Relaxed structures from a DFT study of the gas-phase ligand exchange SiH2I2 + AlH3 → SiH3I + AlH2I

They can include metastable forms and fragments. Learned potentials proposed many of the starting structures.

The products' complex (1 Al, 5 H, 2 I and 1 Si atoms, singlet), relaxed in ωB97X-D3(BJ):
9
pbc="F F F"
I -0.18 -0.439 1.798
Si 1.512 -0.896 0.067
H 1.106 -2.125 -0.635
H 2.771 -1.086 0.821
I -1.697 -0.481 -1.908
Al -1.607 1.139 -0.007
H -0.525 2.277 -0.185
H -2.931 1.308 0.837
H 1.551 0.304 -0.788

The reactants' complex (1 Al, 5 H, 2 I and 1 Si atoms, singlet), relaxed in ωB97X-D3(BJ):
9
pbc="F F F"
I 1.006 0.181 3.743
Si 0.214 -0.287 1.512
H -1.228 -0.565 1.569
H 1.055 -1.337 0.919
I 0.547 1.766 0.214
Al -0.35 0.164 -1.911
H -1.516 1.08 -2.476
H 1.013 -0.015 -2.706
H -0.741 -0.986 -0.865
